Relaxed structures from a DFT study of H2 adsorbed on Si-terminated tetragonal MoSi2(112) precovered with 16.9 F per nm²

They can include metastable forms and reference structures, such as a clean host or a free molecule. Learned potentials proposed many of the starting structures, and made any amorphous part.

A slab (F21H2Mo24Si60), relaxed in rev-vdW-DF2 with the first 48 atoms held:
107
Lattice="12.8556 0 0 -3.222 9.6417 0 0 0 25" pbc="T T F"
Si 3.178 3.18 6
Si 9.606 3.18 6
Si -0.039 6.394 6
Si 6.389 6.394 6
Si 3.172 9.608 6
Si 9.6 9.608 6
Si 5.609 2.397 6.673
Si 12.036 2.397 6.673
Si 2.392 5.611 6.673
Si 8.82 5.611 6.673
Si -0.825 8.825 6.673
Si 5.603 8.825 6.673
Mo 1.581 1.583 7.321
Mo 8.009 1.583 7.321
Mo 4.793 4.797 7.321
Mo 11.22 4.797 7.321
Mo 1.576 8.011 7.321
Mo 8.004 8.011 7.321
Si 3.982 0.769 7.968
Si 10.41 0.769 7.968
Si 0.765 3.983 7.968
Si 7.193 3.983 7.968
Si 3.977 7.197 7.968
Si 10.404 7.197 7.968
Si 3.196 3.199 8.641
Si 9.624 3.199 8.641
Si -0.02 6.413 8.641
Si 6.407 6.413 8.641
Si 3.191 9.627 8.641
Si 9.619 9.627 8.641
Mo 5.597 2.385 9.289
Mo 12.024 2.385 9.289
Mo 2.38 5.599 9.289
Mo 8.808 5.599 9.289
Mo -0.836 8.813 9.289
Mo 5.591 8.813 9.289
Si 1.57 1.571 9.937
Si 7.997 1.571 9.937
Si 4.781 4.785 9.937
Si 11.209 4.785 9.937
Si 1.564 7.999 9.937
Si 7.992 7.999 9.937
Si 4 0.787 10.609
Si 10.428 0.787 10.609
Si 0.784 4.001 10.609
Si 7.212 4.001 10.609
Si 3.995 7.215 10.609
Si 10.423 7.215 10.609
Mo 3.166 3.172 11.241
Mo 9.593 3.182 11.23
Mo -0.035 6.388 11.231
Mo 6.389 6.398 11.241
Mo 3.169 9.607 11.226
Mo 9.611 9.614 11.273
Si -0.821 8.755 11.913
Si 5.541 8.794 11.941
Si 5.542 2.355 12.02
Si 11.952 2.397 11.995
Si 8.799 5.542 12.025
Si 2.348 5.537 12.051
Si 1.569 1.591 12.448
Si 7.973 1.617 12.429
Si 1.624 8.006 12.431
Si 7.991 7.969 12.431
Si -1.606 4.816 12.471
Si 4.812 4.822 12.469
Mo 3.972 0.741 13.231
Mo 10.379 0.777 13.203
Mo 7.215 4.033 13.241
Mo -2.384 7.242 13.172
Mo 4.022 7.257 13.192
Mo 0.778 3.973 13.267
Si 9.351 9.321 13.794
Si -0.497 5.936 14.33
Si 5.964 6.022 14.287
Si 2.553 2.378 14.449
Si 9.011 2.497 14.383
Si 2.676 9.012 14.391
Si -0.64 8.695 14.552
Si 5.777 8.733 14.574
F 6.045 3.187 15.013
F 3.058 6.302 15.021
F 9.439 6.461 15.037
F 0.551 7.232 14.95
F 7.013 7.384 14.994
Si 5.21 1.755 15.07
F -0.389 2.968 15.075
F 10.026 4.068 15.138
Si 2.149 4.923 15.1
Si 8.593 5.031 15.053
F 6.737 0.877 15.153
Si 11.524 1.604 15.195
F 3.552 3.938 15.287
F 0.052 0.525 15.456
F -0.973 5.569 15.831
F 5.492 5.638 15.787
F 2.043 2.065 15.947
F 8.573 2.258 15.921
F 2.364 8.568 15.917
F -0.973 8.847 16.115
F 5.444 8.966 16.129
F 4.822 1.738 16.607
F 1.66 4.982 16.607
F 8.136 5.019 16.571
F 11.077 1.665 16.712
H 9.119 8.194 17.499
H 8.376 8.089 17.557

A slab (F21H2Mo24Si60), relaxed in rev-vdW-DF2 with the first 48 atoms held:
107
Lattice="12.8556 0 0 -3.222 9.6417 0 0 0 25" pbc="T T F"
Si 3.178 3.18 6
Si 9.606 3.18 6
Si -0.039 6.394 6
Si 6.389 6.394 6
Si 3.172 9.608 6
Si 9.6 9.608 6
Si 5.609 2.397 6.673
Si 12.036 2.397 6.673
Si 2.392 5.611 6.673
Si 8.82 5.611 6.673
Si -0.825 8.825 6.673
Si 5.603 8.825 6.673
Mo 1.581 1.583 7.321
Mo 8.009 1.583 7.321
Mo 4.793 4.797 7.321
Mo 11.22 4.797 7.321
Mo 1.576 8.011 7.321
Mo 8.004 8.011 7.321
Si 3.982 0.769 7.968
Si 10.41 0.769 7.968
Si 0.765 3.983 7.968
Si 7.193 3.983 7.968
Si 3.977 7.197 7.968
Si 10.404 7.197 7.968
Si 3.196 3.199 8.641
Si 9.624 3.199 8.641
Si -0.02 6.413 8.641
Si 6.407 6.413 8.641
Si 3.191 9.627 8.641
Si 9.619 9.627 8.641
Mo 5.597 2.385 9.289
Mo 12.024 2.385 9.289
Mo 2.38 5.599 9.289
Mo 8.808 5.599 9.289
Mo -0.836 8.813 9.289
Mo 5.591 8.813 9.289
Si 1.57 1.571 9.937
Si 7.997 1.571 9.937
Si 4.781 4.785 9.937
Si 11.209 4.785 9.937
Si 1.564 7.999 9.937
Si 7.992 7.999 9.937
Si 4 0.787 10.609
Si 10.428 0.787 10.609
Si 0.784 4.001 10.609
Si 7.212 4.001 10.609
Si 3.995 7.215 10.609
Si 10.423 7.215 10.609
Mo 3.166 3.172 11.241
Mo 9.592 3.182 11.23
Mo -0.035 6.388 11.231
Mo 6.39 6.398 11.242
Mo 3.169 9.607 11.226
Mo 9.611 9.614 11.272
Si -0.822 8.755 11.913
Si 5.541 8.794 11.941
Si 5.543 2.355 12.019
Si 11.951 2.397 11.995
Si 8.799 5.542 12.024
Si 2.348 5.536 12.052
Si 1.568 1.59 12.448
Si 7.973 1.617 12.429
Si 1.624 8.006 12.431
Si 7.991 7.97 12.431
Si -1.605 4.816 12.471
Si 4.812 4.822 12.469
Mo 3.972 0.741 13.23
Mo 10.378 0.777 13.203
Mo 7.215 4.035 13.242
Mo -2.384 7.242 13.173
Mo 4.022 7.257 13.193
Mo 0.777 3.972 13.267
Si 9.351 9.322 13.794
Si -0.497 5.936 14.333
Si 5.963 6.022 14.289
Si 2.553 2.377 14.448
Si 9.011 2.499 14.382
Si 2.676 9.013 14.389
Si -0.639 8.696 14.551
Si 5.777 8.733 14.575
F 6.044 3.188 15.013
F 3.056 6.3 15.023
F 9.438 6.465 15.042
F 0.551 7.233 14.95
F 7.011 7.387 15.001
Si 5.211 1.755 15.069
F -0.387 2.959 15.077
F 10.027 4.071 15.138
Si 2.148 4.921 15.101
Si 8.594 5.033 15.053
F 6.738 0.878 15.15
Si 11.52 1.6 15.201
F 3.551 3.934 15.285
F 0.031 0.508 15.479
F -0.971 5.567 15.834
F 5.489 5.636 15.787
F 2.039 2.059 15.943
F 8.57 2.262 15.92
F 2.365 8.569 15.915
F -0.975 8.854 16.111
F 5.438 8.97 16.127
F 4.822 1.736 16.605
F 1.66 4.971 16.608
F 8.136 5.022 16.571
F 11.065 1.672 16.715
H 0.642 7.039 18.349
H 0.779 7.775 18.299

A slab (F21H2Mo24Si60), relaxed in rev-vdW-DF2 with the first 48 atoms held:
107
Lattice="12.8556 0 0 -3.222 9.6417 0 0 0 25" pbc="T T F"
Si 3.178 3.18 6
Si 9.606 3.18 6
Si -0.039 6.394 6
Si 6.389 6.394 6
Si 3.172 9.608 6
Si 9.6 9.608 6
Si 5.609 2.397 6.673
Si 12.036 2.397 6.673
Si 2.392 5.611 6.673
Si 8.82 5.611 6.673
Si -0.825 8.825 6.673
Si 5.603 8.825 6.673
Mo 1.581 1.583 7.321
Mo 8.009 1.583 7.321
Mo 4.793 4.797 7.321
Mo 11.22 4.797 7.321
Mo 1.576 8.011 7.321
Mo 8.004 8.011 7.321
Si 3.982 0.769 7.968
Si 10.41 0.769 7.968
Si 0.765 3.983 7.968
Si 7.193 3.983 7.968
Si 3.977 7.197 7.968
Si 10.404 7.197 7.968
Si 3.196 3.199 8.641
Si 9.624 3.199 8.641
Si -0.02 6.413 8.641
Si 6.407 6.413 8.641
Si 3.191 9.627 8.641
Si 9.619 9.627 8.641
Mo 5.597 2.385 9.289
Mo 12.024 2.385 9.289
Mo 2.38 5.599 9.289
Mo 8.808 5.599 9.289
Mo -0.836 8.813 9.289
Mo 5.591 8.813 9.289
Si 1.57 1.571 9.937
Si 7.997 1.571 9.937
Si 4.781 4.785 9.937
Si 11.209 4.785 9.937
Si 1.564 7.999 9.937
Si 7.992 7.999 9.937
Si 4 0.787 10.609
Si 10.428 0.787 10.609
Si 0.784 4.001 10.609
Si 7.212 4.001 10.609
Si 3.995 7.215 10.609
Si 10.423 7.215 10.609
Mo 3.166 3.172 11.241
Mo 9.593 3.182 11.23
Mo -0.035 6.388 11.231
Mo 6.389 6.398 11.241
Mo 3.169 9.607 11.226
Mo 9.611 9.614 11.273
Si -0.822 8.755 11.913
Si 5.541 8.794 11.941
Si 5.542 2.354 12.02
Si 11.952 2.398 11.995
Si 8.799 5.542 12.025
Si 2.348 5.537 12.051
Si 1.569 1.591 12.448
Si 7.973 1.617 12.429
Si 1.624 8.006 12.431
Si 7.991 7.969 12.431
Si -1.606 4.816 12.471
Si 4.812 4.822 12.469
Mo 3.972 0.741 13.231
Mo 10.379 0.777 13.203
Mo 7.214 4.033 13.241
Mo -2.384 7.242 13.172
Mo 4.022 7.257 13.192
Mo 0.778 3.973 13.267
Si 9.351 9.321 13.794
Si -0.497 5.936 14.331
Si 5.963 6.022 14.287
Si 2.553 2.378 14.449
Si 9.011 2.497 14.383
Si 2.675 9.012 14.391
Si -0.64 8.695 14.553
Si 5.777 8.733 14.573
F 6.044 3.187 15.013
F 3.058 6.302 15.021
F 9.438 6.461 15.038
F 0.551 7.232 14.95
F 7.013 7.383 14.994
Si 5.21 1.755 15.07
F -0.389 2.968 15.075
F 10.026 4.068 15.138
Si 2.149 4.923 15.1
Si 8.593 5.03 15.053
F 6.737 0.877 15.153
Si 11.524 1.604 15.195
F 3.552 3.938 15.287
F 0.052 0.525 15.456
F -0.973 5.569 15.832
F 5.491 5.638 15.787
F 2.043 2.065 15.947
F 8.573 2.258 15.921
F 2.363 8.568 15.917
F -0.973 8.847 16.115
F 5.443 8.966 16.129
F 4.821 1.738 16.607
F 1.659 4.982 16.607
F 8.136 5.019 16.571
F 11.077 1.666 16.712
H 9.105 8.177 17.495
H 8.357 8.144 17.556

A slab (F21H2Mo24Si60), relaxed in rev-vdW-DF2 with the first 48 atoms held:
107
Lattice="12.8556 0 0 -3.222 9.6417 0 0 0 25" pbc="T T F"
Si 3.178 3.18 6
Si 9.606 3.18 6
Si -0.039 6.394 6
Si 6.389 6.394 6
Si 3.172 9.608 6
Si 9.6 9.608 6
Si 5.609 2.397 6.673
Si 12.036 2.397 6.673
Si 2.392 5.611 6.673
Si 8.82 5.611 6.673
Si -0.825 8.825 6.673
Si 5.603 8.825 6.673
Mo 1.581 1.583 7.321
Mo 8.009 1.583 7.321
Mo 4.793 4.797 7.321
Mo 11.22 4.797 7.321
Mo 1.576 8.011 7.321
Mo 8.004 8.011 7.321
Si 3.982 0.769 7.968
Si 10.41 0.769 7.968
Si 0.765 3.983 7.968
Si 7.193 3.983 7.968
Si 3.977 7.197 7.968
Si 10.404 7.197 7.968
Si 3.196 3.199 8.641
Si 9.624 3.199 8.641
Si -0.02 6.413 8.641
Si 6.407 6.413 8.641
Si 3.191 9.627 8.641
Si 9.619 9.627 8.641
Mo 5.597 2.385 9.289
Mo 12.024 2.385 9.289
Mo 2.38 5.599 9.289
Mo 8.808 5.599 9.289
Mo -0.836 8.813 9.289
Mo 5.591 8.813 9.289
Si 1.57 1.571 9.937
Si 7.997 1.571 9.937
Si 4.781 4.785 9.937
Si 11.209 4.785 9.937
Si 1.564 7.999 9.937
Si 7.992 7.999 9.937
Si 4 0.787 10.609
Si 10.428 0.787 10.609
Si 0.784 4.001 10.609
Si 7.212 4.001 10.609
Si 3.995 7.215 10.609
Si 10.423 7.215 10.609
Mo 3.166 3.172 11.241
Mo 9.592 3.182 11.229
Mo -0.035 6.388 11.231
Mo 6.389 6.398 11.242
Mo 3.169 9.607 11.226
Mo 9.611 9.614 11.272
Si -0.822 8.755 11.913
Si 5.541 8.794 11.942
Si 5.543 2.355 12.02
Si 11.951 2.397 11.995
Si 8.799 5.542 12.024
Si 2.348 5.536 12.052
Si 1.568 1.59 12.448
Si 7.973 1.617 12.43
Si 1.625 8.006 12.431
Si 7.991 7.97 12.431
Si -1.606 4.816 12.471
Si 4.812 4.822 12.47
Mo 3.972 0.741 13.23
Mo 10.378 0.777 13.203
Mo 7.215 4.034 13.241
Mo -2.384 7.242 13.172
Mo 4.022 7.257 13.193
Mo 0.777 3.971 13.267
Si 9.351 9.322 13.794
Si -0.497 5.935 14.331
Si 5.964 6.022 14.287
Si 2.551 2.376 14.449
Si 9.011 2.498 14.382
Si 2.675 9.012 14.392
Si -0.64 8.696 14.552
Si 5.777 8.734 14.576
F 0.552 7.23 14.948
F 6.044 3.188 15.011
F 3.057 6.299 15.02
F 9.437 6.466 15.042
F 7.01 7.387 15.003
Si 5.209 1.756 15.069
F -0.387 2.958 15.077
F 10.026 4.071 15.138
Si 2.148 4.921 15.103
Si 8.594 5.033 15.053
F 6.735 0.877 15.153
Si 11.52 1.599 15.201
F 3.548 3.934 15.294
F 0.031 0.505 15.479
F -0.973 5.568 15.832
F 5.493 5.631 15.784
F 2.036 2.057 15.944
F 8.569 2.262 15.92
F 2.359 8.569 15.918
F -0.97 8.848 16.114
F 5.441 8.975 16.128
F 4.82 1.739 16.606
F 1.651 4.98 16.607
F 8.136 5.022 16.571
F 11.065 1.671 16.715
H 4.185 6.634 18.095
H 3.582 7.081 18.108
